Relaxed structures from a DFT study of interstitial H near the interface of amorphous Al2O3 on amorphous In3GaZn2O8

They can include metastable forms and reference structures, such as a clean host or a free molecule. Learned potentials proposed many of the starting structures, and made any amorphous part.

A periodic cell (Al52Ga10HIn30O158Zn20, charge +1), relaxed in r2SCAN:
271
Lattice="11 0 0 0 11 0 0 0 26.1985" pbc="T T T"
O 0.373 10.136 0.201
In 8.316 3.516 0.283
O 7.52 9.472 0.278
In 2.52 3.756 0.571
Zn 3.542 0.371 0.749
O 5.607 7.103 0.674
Zn 6.997 0.277 0.88
O 9.28 5.17 1.007
O 5.866 3.163 1.147
Ga 5.716 5.191 1.062
In 3.508 7.447 1.094
In 9.41 9.147 1.07
O 1.358 7.793 1.183
O 3.829 5.215 1.411
In 0.125 6.078 1.427
Zn 0.044 2.496 1.547
O 9.172 2.218 1.656
O 3.316 9.715 1.74
O 3.232 2.058 1.887
Zn 1.356 9.735 1.952
O 1.044 4.007 2.28
O 9.415 7.535 2.423
O 0.834 0.849 2.547
O 6.092 0.298 2.594
O 8.855 10.515 2.569
Zn 8.48 5.782 2.668
In 5.196 2.15 2.829
O 6.553 5.503 2.8
O 3.903 7.261 3.173
Zn 8.974 2.809 3.448
Zn 3.969 5.186 3.407
Ga 10.337 0.133 3.453
Ga 2.294 1.599 3.461
H 6.861 3.905 3.479
O 0.554 6.555 3.602
In 4.226 9.446 3.604
O 0.241 9.484 3.635
O 7.054 2.958 3.73
O 9.464 4.587 4.017
Ga 10.161 7.748 4.138
O 3.605 0.455 4.189
O 6.104 8.873 4.176
In 7.349 10.508 4.168
O 4.53 3.545 4.256
In 0.633 4.481 4.326
Zn 2.271 7.17 4.304
O 9.83 1.474 4.555
In 6.388 6.846 4.591
O 1.697 2.575 4.896
O 2.59 5.347 4.879
O 8.505 7.16 5.032
O 2.918 8.77 5.221
Zn 1.127 9.512 5.393
O 8.835 10.119 5.649
In 6.281 2.942 5.718
O 6.829 5.036 5.744
O 6.466 0.69 5.771
O 10.842 8.089 5.902
Zn 4.345 0.542 5.968
In 8.955 5.005 6.079
In 3.125 3.903 6.19
O 0.097 4.846 6.33
O 5.119 6.952 6.278
In 9.128 1.052 6.486
Zn 1.192 1.583 6.557
O 4.488 2.365 6.626
O 8.135 2.986 6.759
In 8.877 8.386 6.911
O 1.221 10.66 6.885
Zn 0.402 6.566 7.08
In 3.872 8.295 7.127
Zn 5.84 5.543 7.374
O 10.607 1.971 7.51
O 4.387 10.339 7.492
O 2.105 2.866 7.731
O 9.363 6.426 7.678
O 1.788 7.775 7.866
O 7.143 8.764 8.014
In 6.43 10.791 7.985
O 4.169 4.718 8.087
Ga 0.927 9.477 8.235
O 8.342 0.554 8.377
In 3.971 2.559 8.711
O 10.169 9.158 8.791
O 5.945 1.737 8.868
In 7.778 2.797 8.869
O 6.825 4.835 8.936
In 0.369 3.037 9.096
O 4.352 8.104 9.238
Zn 8.633 5.611 9.282
O 9.446 3.863 9.704
Zn 2.291 7.511 9.817
O 1.8 9.655 9.857
In 3.94 10.125 9.895
O 3.227 1.064 9.956
In 6.561 8.217 9.97
In 4.833 5.177 10.081
In 9.264 0.075 10.17
O 6.06 10.276 10.182
O 10.84 1.358 10.371
O 1.846 3.74 10.382
O 8.502 7.224 10.415
Ga 10.164 8.058 10.352
O 0.534 6.904 10.603
Zn 1.476 0.45 10.665
O 4.63 3.217 10.722
Zn 5.958 1.575 10.897
O 7.951 1.67 10.858
O 3.214 6.312 11.044
O 6.013 6.505 11.148
O 9.86 9.526 11.516
Ga 2.995 2.765 11.582
In 1.429 5.317 11.837
In 9.233 2.939 11.86
O 3.726 9.537 12.013
Zn 7.88 6.38 12.14
O 2.098 1.302 12.315
In 4.488 7.479 12.302
O 10.853 3.995 12.407
O 7.942 4.522 12.569
O 6.256 8.593 12.631
O 5.297 1.236 12.676
O 2.906 4.104 12.845
Zn 5.499 10.355 12.813
O 10.006 1.39 13.288
Ga 9.915 8.974 13.299
O 8.696 7.571 13.482
Ga 0.825 1.439 13.599
In 2.446 9.466 13.645
O 0.615 8.379 13.72
O 0.903 5.666 14.005
O 3.4 7.528 14.004
Al 10.95 4.224 14.134
Ga 5.878 2.068 14.184
O 5.675 3.911 14.227
Al 7.527 4.219 14.263
O 7.692 2.413 14.445
Zn 3.843 4.506 14.369
In 7.122 8.497 14.566
O 1.303 10.951 14.572
O 0.913 2.881 14.735
O 6.33 10.437 14.665
O 9.398 9.926 14.818
Al 0.739 7.09 14.939
O 9.425 4.506 14.98
In 9.128 1.079 15.209
O 7.268 5.711 15.335
O 3.05 9.388 15.716
O 10.194 7.251 15.848
O 5.23 1.576 15.906
O 4.039 5.77 15.905
Al 8.962 5.96 15.934
Al 3.63 7.64 15.853
O 5.61 7.686 15.933
O 1.908 6.888 16.215
Al 6.124 0.064 16.276
O 2.988 3.527 16.281
Al 9.751 8.956 16.303
Al 1.803 10.524 16.267
Al 5.763 5.855 16.383
Al 1.207 2.644 16.495
O 8.066 8.47 16.616
O 10.368 2.064 16.696
Al 2.361 5.196 16.689
O 7.804 0.4 16.786
O 2.034 1.143 16.881
Al 4.525 2.87 16.94
O 0.268 9.719 16.941
O 0.624 4.313 17.056
O 5.727 4.18 17.213
Al 9.762 3.573 17.427
O 5.482 9.857 17.394
O 8.871 5.152 17.51
Al 6.525 8.285 17.482
O 8.024 2.878 17.849
O 3.843 7.764 17.856
O 6.609 6.414 17.962
Al 7.253 4.456 18.112
O 2.572 10.259 18.221
Al 7.899 1.218 18.348
Al 4.075 9.416 18.347
O 4.19 2.026 18.436
O 2.53 5.313 18.442
Al 2.523 1.135 18.706
Al 0.813 9.622 18.677
O 1.408 2.575 18.819
Al 2.695 6.974 18.936
Al 1.095 4.379 19.082
O 6.457 0.605 19.191
O 10.168 3.499 19.224
O 1.307 8.002 19.167
O 6.814 8.565 19.242
O 10.134 9.098 19.292
O 9.307 0.884 19.378
Al 10.866 1.855 19.548
O 0.02 5.75 19.498
O 0.768 0.21 19.573
Al 7.199 6.833 19.682
Al 5.046 1.551 19.943
O 7.483 4.75 19.875
Al 10.648 7.447 19.929
Al 9.411 5.049 20.011
O 8.903 6.822 20.058
O 4.519 9.382 20.145
Al 6.368 10.006 20.3
Al 9.459 10.358 20.282
O 3.342 0.888 20.396
O 3.426 6.802 20.528
O 5.873 2.858 20.939
O 1.843 4.316 20.878
O 5.917 6.416 20.863
O 7.954 10.214 21.102
O 0.411 1.915 21.29
Al 6.099 4.668 21.297
Al 4.806 7.788 21.279
O 5.542 0.377 21.414
Al 0.928 0.2 21.467
Al 3.778 10.495 21.499
Al 2.94 5.509 21.612
O 0.139 7.441 21.644
O 2.064 9.843 21.571
O 9.758 4.677 21.725
O 10.393 10.407 21.758
O 6.151 8.782 21.973
Al 1.385 3.099 22.07
O 4.353 4.59 22.192
Al 6.411 1.72 22.257
Al 1.699 8.164 22.399
Al 0.148 5.771 22.548
O 3.627 8.278 22.587
O 8.106 2.152 22.692
Al 7.556 9.505 22.666
O 7.146 4.792 22.819
O 1.923 6.33 22.785
Al 8.704 3.882 22.899
O 2.777 2.389 22.954
O 0.704 4.08 23.302
O 3.959 10.892 23.338
O 0.981 0.43 23.453
Al 4.121 3.407 23.495
O 8.992 8.86 23.487
Al 10.459 9.989 23.451
O 5.559 2.369 23.687
O 7.022 10.971 23.657
Al 2.627 0.87 23.876
O 0.754 8.809 23.88
O 10.136 5.951 23.991
O 5.009 6.393 24.12
Al 8.331 1.213 24.23
Al 6.559 5.714 24.246
Al 4.125 7.853 24.208
Al 5.373 10.729 24.406
O 9.287 3.511 24.544
Al 9.297 7.371 24.476
O 9.784 0.288 24.582
O 5.363 9.026 24.85
Al 10.972 4.131 24.885
O 7.583 7.063 24.856
Al 0.475 0.719 25.342
O 3.979 3.394 25.27
O 2.813 8.036 25.358
O 2.3 0.755 25.561
Al 5.637 2.563 25.606
O 6.586 4.557 25.59
Al 1.024 8.448 25.643
O 7.424 1.761 25.654
O 0.376 2.475 25.795
O 5.163 0.726 25.868
O 10.26 7.831 25.872
Al 6.55 8.158 25.851
O 1.041 5.059 25.975

A periodic cell (Al52Ga10HIn30O158Zn20, net moment 1 μB), relaxed in r2SCAN:
271
Lattice="11 0 0 0 11 0 0 0 26.1985" pbc="T T T"
Ga 5.248 5.158 0.157
O 7.56 9.431 0.189
O 0.345 10.085 0.151
In 8.147 3.607 0.434
In 2.426 3.763 0.673
O 6.069 6.88 0.743
Zn 3.618 0.369 0.788
Zn 7.166 0.218 0.934
O 5.945 3.3 0.987
O 8.972 5.371 1.001
In 9.45 9.174 1.023
O 3.744 5.351 1.244
In 3.238 7.502 1.189
O 1.127 7.751 1.167
In 10.91 5.993 1.52
Zn 0.001 2.406 1.638
O 3.208 9.71 1.73
O 9.135 2.409 1.757
O 3.26 2.091 1.883
Zn 7.711 6.518 1.916
Zn 1.278 9.789 1.972
O 0.936 4.02 2.263
O 5.842 0.157 2.365
O 9.277 7.617 2.411
O 8.796 10.648 2.422
O 0.833 0.804 2.538
In 5.398 2.17 2.659
O 3.868 7.357 3.121
O 6.415 5.834 3.217
Zn 4.296 5.296 3.323
Ga 10.255 0.104 3.482
Ga 2.321 1.582 3.466
Zn 8.913 2.818 3.631
O 0.497 6.534 3.627
O 0.14 9.452 3.619
In 4.196 9.492 3.61
H 6.705 5.032 3.681
O 7.198 1.993 3.925
O 4.936 3.603 3.99
Ga 10.104 7.716 4.144
O 6.092 9.025 4.239
In 7.201 10.8 4.198
O 3.477 0.387 4.287
O 9.621 4.424 4.356
In 0.727 4.466 4.374
Zn 2.306 7.083 4.369
O 10.051 1.481 4.604
O 2.818 5.256 4.659
O 1.755 2.606 4.872
In 6.468 7.122 4.962
O 8.545 7.221 5.156
O 2.869 8.737 5.246
Zn 1.11 9.539 5.383
In 6.215 2.907 5.599
O 8.768 10.217 5.592
O 6.795 5.058 5.802
O 10.856 8.103 5.914
O 6.213 0.577 5.986
Zn 4.2 0.661 6.077
In 8.876 4.927 6.188
O 5.031 6.961 6.43
In 9.191 1.088 6.496
Zn 1.117 1.655 6.487
O 4.373 2.586 6.543
In 2.858 4.151 6.455
O 0.837 4.918 6.488
O 8.012 2.931 6.756
In 8.959 8.467 6.925
O 0.938 10.729 6.871
Zn 0.458 6.635 7.118
In 3.808 8.373 7.197
O 10.536 2.36 7.339
Zn 5.753 5.449 7.413
O 4.231 10.413 7.644
O 9.472 6.304 7.664
O 2.103 2.665 7.852
O 1.792 7.875 7.94
O 7.15 8.736 7.945
In 6.423 10.78 7.967
O 4.066 4.76 8.205
Ga 0.905 9.552 8.266
O 8.377 0.566 8.391
In 4.007 2.539 8.694
O 10.156 9.118 8.803
O 5.931 1.711 8.893
In 7.759 2.778 8.869
O 6.807 4.821 8.966
In 0.358 3.036 9.1
Zn 8.631 5.588 9.289
O 4.356 8.115 9.311
O 9.415 3.844 9.771
Zn 2.283 7.554 9.88
In 6.548 8.18 9.898
O 1.798 9.713 9.88
In 3.959 10.171 9.921
O 3.273 1.132 10.099
In 4.807 5.199 10.149
In 9.181 0.068 10.242
O 6.112 10.242 10.182
O 10.811 1.316 10.287
O 1.791 3.737 10.435
O 8.499 7.2 10.41
Ga 10.159 8.043 10.371
Zn 1.456 0.472 10.68
O 4.647 3.242 10.744
O 0.542 6.92 10.675
Zn 5.934 1.639 10.926
O 7.921 1.691 10.916
O 3.198 6.33 11.108
O 6.024 6.514 11.19
Ga 2.992 2.714 11.55
O 9.855 9.507 11.548
In 9.22 2.982 11.876
In 1.427 5.296 11.88
O 3.743 9.553 12.034
Zn 7.862 6.396 12.155
O 2.065 1.278 12.342
In 4.498 7.506 12.317
O 10.803 4.052 12.511
O 5.287 1.23 12.703
O 7.968 4.554 12.682
O 6.267 8.597 12.691
O 2.898 4.048 12.842
Zn 5.532 10.359 12.794
O 9.997 1.397 13.295
Ga 9.93 8.934 13.314
O 8.71 7.535 13.53
Ga 0.813 1.427 13.621
In 2.446 9.474 13.641
O 0.629 8.355 13.753
O 3.39 7.541 14.014
O 0.972 5.629 14.115
Ga 5.883 2.013 14.222
Al 10.98 4.214 14.236
O 5.644 3.865 14.273
Al 7.446 4.189 14.312
Zn 3.809 4.454 14.371
O 7.691 2.409 14.498
In 7.155 8.539 14.579
O 1.281 10.929 14.586
O 6.366 10.484 14.684
O 0.95 2.851 14.763
O 9.395 9.904 14.826
Al 0.772 7.088 14.985
In 9.152 1.067 15.215
O 9.533 4.431 15.259
O 7.296 5.647 15.407
O 3.082 9.4 15.725
Al 3.646 7.646 15.843
O 4.041 5.769 15.884
O 10.225 7.25 15.89
O 5.628 7.677 15.922
O 5.254 1.564 15.959
Al 8.972 5.989 16.017
Al 6.161 0.066 16.309
O 3.017 3.521 16.286
O 1.936 6.918 16.271
Al 9.768 8.956 16.317
Al 1.822 10.52 16.259
Al 5.75 5.852 16.392
Al 1.252 2.626 16.524
O 8.088 8.427 16.626
O 10.415 2.033 16.707
Al 2.383 5.198 16.677
O 7.853 0.371 16.801
O 2.094 1.127 16.874
O 0.288 9.725 16.933
Al 4.536 2.865 16.962
O 0.676 4.324 17.03
O 5.712 4.188 17.24
Al 9.79 3.624 17.263
O 5.506 9.845 17.401
Al 6.532 8.269 17.476
O 8.901 5.213 17.621
O 8.046 2.904 17.743
O 3.877 7.748 17.863
O 6.601 6.421 17.959
Al 7.263 4.459 18.084
O 2.596 10.252 18.233
Al 7.936 1.262 18.319
Al 4.087 9.402 18.331
O 2.563 5.299 18.438
O 4.196 2.029 18.462
Al 2.538 1.127 18.703
Al 0.826 9.626 18.659
O 1.441 2.58 18.773
Al 2.685 6.97 18.91
Al 1.101 4.378 19.04
O 6.479 0.651 19.147
O 10.206 3.506 19.113
O 1.309 8.011 19.142
O 6.828 8.571 19.233
O 10.134 9.111 19.264
O 9.325 0.914 19.365
O 0.055 5.772 19.437
O 0.793 0.219 19.532
Al 10.885 1.877 19.5
Al 7.202 6.839 19.669
O 7.467 4.734 19.837
Al 9.432 5.043 19.864
Al 10.649 7.453 19.892
Al 5.067 1.577 19.958
O 8.91 6.813 20.022
O 4.528 9.382 20.135
Al 6.381 10.037 20.241
Al 9.471 10.381 20.255
O 3.308 0.918 20.424
O 3.38 6.829 20.529
O 5.892 6.416 20.822
O 1.853 4.311 20.891
O 5.867 2.851 20.978
O 7.954 10.248 21.057
O 0.46 1.91 21.246
Al 6.14 4.647 21.214
Al 4.799 7.797 21.255
Al 0.996 0.191 21.416
O 5.544 0.38 21.351
Al 3.806 10.527 21.46
O 9.836 4.616 21.561
Al 2.921 5.529 21.619
O 0.135 7.437 21.607
O 2.118 9.79 21.55
O 10.441 10.426 21.703
O 6.147 8.773 21.978
Al 1.375 3.099 22.081
Al 6.476 1.654 22.323
O 4.374 4.69 22.255
Al 1.687 8.132 22.384
Al 0.08 5.741 22.465
Al 7.529 9.59 22.635
O 8.129 2.289 22.705
O 7.197 4.899 22.667
O 3.648 8.104 22.655
O 1.843 6.28 22.799
Al 8.812 4.106 22.917
O 2.774 2.446 23.038
O 0.603 4.035 23.317
O 3.973 10.849 23.288
O 1.042 0.419 23.403
O 8.989 8.952 23.407
Al 10.464 10.039 23.401
Al 4.141 3.463 23.514
O 6.93 0.036 23.552
O 5.525 2.377 23.662
O 9.761 5.881 23.691
O 0.733 8.805 23.843
Al 2.676 0.854 23.863
Al 6.569 5.756 24.061
Al 8.601 1.598 24.297
Al 9.216 7.408 24.3
Al 4.061 7.795 24.308
Al 5.373 10.687 24.39
O 9.851 0.366 24.537
O 4.944 6.284 24.545
O 9.311 3.375 24.583
O 7.485 7.163 24.596
Al 0.023 3.861 24.948
O 5.282 8.983 24.928
O 6.654 4.458 25.243
Al 0.548 0.632 25.337
O 4.067 3.598 25.318
O 2.715 7.964 25.401
O 2.356 0.666 25.543
Al 5.728 2.482 25.509
Al 0.906 8.382 25.614
O 7.485 1.741 25.68
O 10.153 7.794 25.725
O 5.131 0.757 25.776
Al 6.576 8.126 25.805
O 0.444 2.353 25.86
O 0.859 4.998 25.991

A periodic cell (Al52Ga10HIn30O158Zn20, net moment 1 μB), relaxed in r2SCAN:
271
Lattice="11 0 0 0 11 0 0 0 26.1985" pbc="T T T"
O 7.56 9.465 0.207
O 0.332 10.079 0.186
In 8.221 3.508 0.413
In 2.541 3.75 0.6
Zn 3.567 0.35 0.748
O 5.563 7.177 0.661
Zn 6.975 0.221 0.79
O 9.237 5.156 1.03
Ga 5.724 5.276 1.042
O 5.963 3.156 1.146
In 3.469 7.504 1.073
O 1.31 7.75 1.141
In 9.396 9.099 1.08
O 3.836 5.245 1.364
In 0.092 6.042 1.402
Zn 0.03 2.447 1.617
O 9.165 2.237 1.736
O 3.263 9.708 1.734
O 3.289 2.067 1.912
Zn 1.325 9.711 1.951
O 1.056 3.991 2.25
O 5.899 0.021 2.405
O 9.444 7.484 2.412
O 0.856 0.801 2.545
O 8.844 10.508 2.568
Zn 8.492 5.718 2.743
In 5.319 1.993 2.752
O 6.555 5.583 2.765
O 3.861 7.309 3.143
Zn 3.895 5.281 3.336
Ga 10.322 0.098 3.482
Ga 2.314 1.556 3.463
Zn 8.842 2.701 3.566
H 5.853 4.291 3.584
O 0.567 6.51 3.615
O 0.235 9.443 3.631
In 4.288 9.483 3.567
O 5.058 3.783 3.921
O 7.114 1.953 3.951
O 9.449 4.476 4.058
Ga 10.186 7.732 4.13
O 3.678 0.501 4.203
In 7.27 10.679 4.181
In 0.642 4.43 4.297
Zn 2.273 7.178 4.338
O 6.132 8.914 4.265
O 10.025 1.474 4.614
In 6.43 6.882 4.63
O 2.662 5.295 4.823
O 1.77 2.601 4.877
O 8.549 7.111 5.026
O 2.939 8.792 5.22
Zn 1.145 9.512 5.394
O 8.805 10.14 5.621
In 6.344 2.823 5.713
O 6.864 4.97 5.714
O 10.85 8.089 5.903
O 6.305 0.529 6.003
Zn 4.276 0.588 6.061
In 8.996 4.941 6.108
O 0.249 4.843 6.334
O 5.095 6.892 6.273
In 2.918 4.102 6.437
In 9.223 1 6.519
Zn 1.177 1.614 6.508
O 4.416 2.549 6.463
O 8.172 2.929 6.764
In 8.88 8.384 6.887
O 1.079 10.685 6.874
Zn 0.401 6.587 7.096
In 3.902 8.298 7.134
Zn 5.84 5.468 7.338
O 10.62 2.084 7.49
O 4.268 10.356 7.603
O 9.388 6.379 7.663
O 2.114 2.775 7.813
O 1.807 7.779 7.873
O 7.141 8.711 8.006
In 6.434 10.74 7.991
O 4.125 4.75 8.14
Ga 0.923 9.474 8.231
O 8.369 0.536 8.404
In 4.022 2.531 8.677
O 5.949 1.721 8.833
O 10.17 9.107 8.786
In 7.797 2.76 8.869
O 6.812 4.804 8.924
In 0.359 3.005 9.156
Zn 8.618 5.59 9.273
O 4.373 8.075 9.263
O 9.431 3.848 9.747
Zn 2.303 7.496 9.823
O 1.8 9.661 9.851
In 3.938 10.129 9.882
O 3.249 1.098 10.02
In 6.563 8.194 9.973
In 4.843 5.182 10.109
In 9.227 0.047 10.223
O 6.07 10.266 10.187
Ga 10.172 8.026 10.35
O 10.823 1.32 10.389
O 1.83 3.731 10.415
O 8.51 7.189 10.424
O 0.553 6.889 10.627
Zn 1.472 0.428 10.679
O 4.651 3.215 10.707
Zn 5.945 1.582 10.895
O 7.93 1.667 10.884
O 3.218 6.303 11.074
O 6.029 6.489 11.19
O 9.864 9.489 11.532
Ga 3.011 2.716 11.555
In 9.218 2.942 11.88
In 1.438 5.291 11.864
O 3.721 9.539 12.014
Zn 7.882 6.364 12.153
O 2.085 1.275 12.328
In 4.489 7.487 12.307
O 10.827 4.01 12.453
O 7.953 4.517 12.631
O 6.256 8.605 12.643
O 5.279 1.241 12.684
O 2.913 4.052 12.841
Zn 5.492 10.361 12.8
O 9.995 1.383 13.297
Ga 9.912 8.941 13.309
O 8.689 7.543 13.514
Ga 0.816 1.43 13.604
In 2.436 9.467 13.641
O 0.614 8.359 13.737
O 3.391 7.535 14.007
O 0.927 5.64 14.058
Ga 5.87 2.048 14.199
Al 10.949 4.214 14.182
O 5.665 3.893 14.259
Al 7.505 4.199 14.304
Zn 3.827 4.476 14.37
O 7.684 2.399 14.473
In 7.12 8.515 14.567
O 1.281 10.937 14.578
O 0.915 2.861 14.747
O 6.326 10.454 14.67
O 9.384 9.906 14.822
Al 0.742 7.082 14.961
O 9.444 4.471 15.094
In 9.132 1.064 15.215
O 7.267 5.688 15.368
O 3.053 9.394 15.719
Al 3.626 7.643 15.849
O 5.226 1.572 15.928
O 4.026 5.769 15.894
O 10.199 7.248 15.869
O 5.604 7.682 15.927
Al 8.949 5.978 15.973
O 1.91 6.904 16.239
Al 6.124 0.065 16.288
O 2.987 3.526 16.284
Al 9.747 8.952 16.314
Al 1.801 10.523 16.265
Al 5.744 5.853 16.386
Al 1.213 2.639 16.509
O 8.062 8.446 16.622
O 10.374 2.052 16.702
Al 2.356 5.198 16.682
O 7.81 0.387 16.79
O 2.047 1.139 16.877
O 0.265 9.723 16.937
Al 4.517 2.869 16.952
O 0.626 4.324 17.027
O 5.705 4.185 17.226
Al 9.755 3.597 17.355
O 5.476 9.851 17.39
Al 6.512 8.278 17.481
O 8.866 5.182 17.56
O 8.014 2.895 17.8
O 3.842 7.758 17.86
O 6.584 6.418 17.963
Al 7.236 4.463 18.111
O 2.567 10.262 18.224
Al 7.891 1.242 18.332
Al 4.064 9.413 18.338
O 2.524 5.311 18.439
O 4.18 2.039 18.452
Al 2.518 1.141 18.708
Al 0.809 9.633 18.672
O 1.406 2.588 18.791
Al 2.678 6.974 18.932
Al 1.075 4.388 19.064
O 6.442 0.631 19.161
O 10.171 3.511 19.163
O 1.298 8.015 19.16
O 6.792 8.569 19.239
O 10.12 9.113 19.271
O 9.295 0.905 19.361
O 0.012 5.775 19.44
Al 10.854 1.872 19.517
O 0.757 0.226 19.551
Al 7.177 6.837 19.683
O 7.459 4.758 19.867
Al 9.4 5.058 19.927
Al 10.628 7.458 19.902
Al 5.043 1.576 19.965
O 8.887 6.831 20.025
O 4.498 9.391 20.133
Al 6.345 10.027 20.276
Al 9.442 10.376 20.258
O 3.311 0.913 20.405
O 3.393 6.808 20.535
O 1.803 4.334 20.889
O 5.895 6.425 20.865
O 5.872 2.864 20.966
O 7.933 10.238 21.066
O 0.402 1.926 21.262
Al 6.1 4.668 21.306
Al 4.787 7.8 21.277
O 5.529 0.395 21.38
Al 0.919 0.213 21.452
O 2.042 9.844 21.542
Al 3.757 10.512 21.476
O 9.792 4.661 21.617
Al 2.904 5.522 21.628
O 0.107 7.452 21.618
O 10.375 10.427 21.733
O 6.124 8.813 21.969
Al 1.336 3.117 22.075
O 4.328 4.61 22.201
Al 6.469 1.701 22.294
Al 1.659 8.172 22.379
Al 0.068 5.772 22.51
O 3.587 8.278 22.575
O 8.133 2.298 22.672
Al 7.514 9.591 22.651
O 7.138 4.866 22.825
O 1.845 6.32 22.794
O 2.732 2.434 22.988
Al 8.773 4.096 22.954
O 0.593 4.057 23.321
O 3.941 10.922 23.295
O 0.981 0.439 23.426
Al 10.405 10.011 23.426
Al 4.112 3.421 23.499
O 8.934 8.909 23.468
O 6.987 0.095 23.562
O 5.554 2.402 23.682
O 9.789 5.894 23.772
O 0.699 8.819 23.85
Al 2.615 0.883 23.867
O 4.948 6.428 24.129
Al 8.504 1.513 24.248
Al 6.503 5.757 24.238
Al 4.097 7.907 24.2
Al 5.373 10.795 24.347
Al 9.201 7.386 24.414
O 9.793 0.333 24.558
O 9.285 3.368 24.589
O 7.507 7.108 24.837
O 5.34 9.091 24.819
Al 0.011 3.875 24.951
Al 0.489 0.627 25.349
O 3.976 3.393 25.282
O 2.77 8.072 25.331
O 2.308 0.67 25.548
Al 5.647 2.574 25.589
O 6.556 4.606 25.587
Al 0.972 8.423 25.61
O 7.431 1.774 25.651
O 5.149 0.759 25.826
O 10.223 7.767 25.797
Al 6.511 8.207 25.825
O 0.396 2.352 25.853
O 0.981 4.971 25.945
